Relaxed point defects in AcCuSe2 (Pnma)

Each is one defect in a periodic cell, named by the atoms that it adds and removes. Nearby atoms may have rearranged, and its site needn't be the most stable one. Unless it was free, the lattice is the bulk crystal's, which may come from another functional.

One interstitial H atom (Ac16Cu16HSe32, charge +1), loosely relaxed in r2SCAN:
65
Lattice="7.4438 -8.4182 0 7.4438 8.4182 0 0 0 13.0245" pbc="T T T"
H 7.861 -5.268 0.047
Se 9.281 -5.26 0.468
Se 2.11 -1.054 0.454
Se 9.554 -1.051 0.454
Se 9.517 3.156 0.486
Cu 9.305 1.043 1.648
Cu 9.304 5.27 1.648
Cu 9.277 -3.096 1.683
Cu 1.841 0.993 1.682
Ac 4.953 -5.261 1.817
Ac 5.005 -1.056 1.796
Ac 12.449 -1.051 1.795
Ac 5.217 3.157 1.887
Se 7.165 -7.361 2.933
Se 7.163 -3.163 2.935
Se 7.204 1.02 2.952
Se 7.202 5.292 2.951
Se 10.886 -3.205 3.544
Se 3.443 1.1 3.546
Se 3.434 -3.141 3.59
Se 10.877 1.034 3.592
Ac 8.728 -5.26 4.739
Ac 8.759 -1.067 4.742
Ac 1.317 -1.043 4.74
Cu 5.576 1.047 4.837
Cu 13.022 1.054 4.849
Ac 8.781 3.16 4.753
Cu 5.576 5.267 4.837
Cu 5.579 -3.159 4.851
Se 5.822 -5.262 6.023
Se 13.275 -1.056 6.008
Se 5.832 -1.049 6.008
Se 5.841 3.157 5.994
Se 9.085 -3.157 7.014
Se 9.091 1.049 7.01
Se 1.639 1.051 7.013
Se 9.088 5.263 7.011
Cu 9.311 -5.262 8.177
Cu 1.871 -1.057 8.192
Cu 9.316 -1.049 8.193
Cu 9.305 3.156 8.194
Ac 6.159 -3.157 8.285
Ac 6.175 1.058 8.278
Ac 13.603 1.053 8.285
Ac 6.176 5.254 8.277
Se 4.037 -1.064 9.419
Se 11.483 -1.041 9.419
Se 4.024 3.157 9.42
Se 11.465 3.157 9.432
Se 7.73 -5.261 10.098
Se 7.718 -1.031 10.101
Se 7.727 3.157 10.112
Se 7.717 7.344 10.1
Ac 9.901 -3.101 11.122
Ac 2.458 0.995 11.122
Ac 9.903 1.06 11.224
Ac 9.904 5.252 11.225
Cu 5.602 -5.261 11.383
Cu 13.028 -1.066 11.382
Cu 5.585 -1.037 11.381
Cu 5.583 3.155 11.374
Se 5.361 -3.159 12.547
Se 12.804 1.055 12.548
Se 5.277 1.082 12.564
Se 5.277 5.23 12.562

One interstitial H atom (Ac16Cu16HSe32, charge -1), loosely relaxed in r2SCAN:
65
Lattice="7.4438 -8.4182 0 7.4438 8.4182 0 0 0 13.0245" pbc="T T T"
Se 9.398 -5.354 0.526
Se 2.113 -1.07 0.514
Se 9.4 -0.96 0.523
Se 9.557 3.175 0.518
H 11.216 -3.159 0.944
Cu 9.689 -3.156 1.668
Ac 12.349 -1.14 1.715
Cu 1.798 0.984 1.724
Cu 9.24 1.12 1.724
Ac 4.905 3.242 1.711
Cu 9.302 5.263 1.722
Ac 5.01 -5.284 1.824
Ac 5.01 -1.033 1.824
Se 7.187 -3.159 2.909
Se 7.124 5.26 2.947
Se 7.111 -7.419 2.954
Se 7.11 1.105 2.953
Se 3.441 -3.158 3.629
Se 10.883 1.031 3.601
Se 3.44 1.072 3.602
Se 10.863 -3.158 3.836
Ac 8.703 -5.272 4.718
Ac 1.278 -1.046 4.729
Ac 8.703 -1.044 4.714
Ac 8.722 3.149 4.727
Cu 5.635 -3.161 4.827
Cu 13.018 1.039 4.901
Cu 5.575 1.063 4.903
Cu 5.612 5.261 4.926
Se 5.814 -5.257 6.051
Se 5.814 -1.062 6.053
Se 13.304 -1.049 6.106
Se 5.862 3.153 6.102
Se 9.024 -3.158 7.014
Se 9.094 1.029 6.986
Se 1.651 1.07 6.992
Se 9.075 5.259 7.017
Cu 9.312 -5.253 8.186
Cu 9.313 -1.062 8.182
Cu 1.9 -1.031 8.161
Cu 9.351 3.127 8.152
Ac 6.202 1.023 8.334
Ac 13.645 1.09 8.335
Ac 6.195 -3.164 8.354
Ac 6.196 5.255 8.389
Se 11.468 -1.048 9.449
Se 4.03 -1.065 9.457
Se 4.026 3.151 9.451
Se 11.473 3.168 9.456
Se 7.795 -1.095 10.15
Se 7.799 3.082 10.064
Se 7.789 7.437 10.071
Se 7.796 -5.221 10.153
Cu 13.049 -1.014 11.337
Ac 2.469 1.054 11.258
Ac 9.913 1.057 11.259
Cu 5.626 3.099 11.328
Ac 9.851 5.256 11.265
Cu 5.631 -5.241 11.36
Ac 10.1 -3.162 11.426
Cu 5.634 -1.081 11.361
Se 5.915 5.252 12.359
Se 5.359 1.038 12.543
Se 12.802 1.057 12.542
Se 5.316 -3.161 12.567

One interstitial H atom (Ac16Cu16HSe32, atomic moments summing to 0.8 μB), loosely relaxed in r2SCAN:
65
Lattice="7.4438 -8.4182 0 7.4438 8.4182 0 0 0 13.0245" pbc="T T T"
Se 9.442 -5.329 0.512
Se 2.129 -1.064 0.513
Se 9.445 -0.99 0.509
Se 9.575 3.166 0.518
H 11.085 -3.159 1.015
Cu 9.626 -3.159 1.684
Cu 1.826 1.007 1.705
Cu 9.27 1.093 1.704
Cu 9.307 5.262 1.703
Ac 5.031 -5.274 1.813
Ac 12.386 -1.115 1.773
Ac 5.029 -1.043 1.814
Ac 4.941 3.216 1.772
Se 7.242 -3.159 2.896
Se 7.152 5.259 2.94
Se 7.139 -7.405 2.951
Se 7.14 1.089 2.95
Se 3.471 -3.159 3.61
Se 10.885 1.042 3.602
Se 3.444 1.061 3.601
Se 10.87 -3.158 3.821
Ac 1.296 -1.057 4.736
Ac 8.739 3.161 4.736
Ac 8.726 -5.276 4.757
Cu 5.651 -3.161 4.82
Ac 8.725 -1.043 4.755
Cu 13.02 1.045 4.883
Cu 5.578 1.056 4.883
Cu 5.625 5.259 4.904
Se 5.828 -5.259 6.04
Se 5.829 -1.06 6.039
Se 13.298 -1.048 6.073
Se 5.857 3.149 6.07
Se 9.056 -3.158 7.035
Se 1.649 1.049 7.018
Se 9.094 1.052 7.015
Se 9.086 5.259 7.012
Cu 9.311 -5.263 8.198
Cu 1.898 -1.056 8.179
Cu 9.311 -1.052 8.196
Cu 9.339 3.156 8.179
Ac 6.195 -3.163 8.329
Ac 6.194 1.046 8.325
Ac 13.639 1.066 8.325
Ac 6.186 5.254 8.351
Se 4.036 -1.06 9.444
Se 11.468 -1.048 9.444
Se 4.025 3.151 9.445
Se 11.479 3.161 9.442
Se 7.763 -5.246 10.14
Se 7.764 -1.07 10.14
Se 7.774 3.134 10.102
Se 7.773 7.386 10.101
Ac 2.473 1.048 11.243
Ac 9.916 1.067 11.244
Ac 9.976 -3.167 11.31
Cu 13.063 -1.02 11.338
Cu 5.624 3.12 11.339
Ac 9.911 5.253 11.26
Cu 5.611 -5.261 11.372
Cu 5.611 -1.058 11.373
Se 5.611 5.259 12.417
Se 5.368 -3.159 12.559
Se 12.808 1.046 12.553
Se 5.365 1.055 12.554
